Relaxed crystal structures

TiMnGa2 (P4/mmm), relaxed in r2SCAN:
{"group": "P4/mmm", "cell": {"a": 2.786, "c": 7.632}, "sites": [["Ti", "1a", 0, 0, 0], ["Mn", "1b", 0, 0, 0.5], ["Ga", "2h", 0.5, 0.5, 0.2592]]}

MnCoGa (P4/mmm), relaxed in r2SCAN:
{"group": "P4/mmm", "cell": {"a": 2.929, "c": 8.866}, "sites": [["Mn", "1a", 0, 0, 0], ["Mn", "1d", 0.5, 0.5, 0.5], ["Co", "2h", 0.5, 0.5, 0.1612], ["Ga", "2g", 0, 0, 0.3073]]}
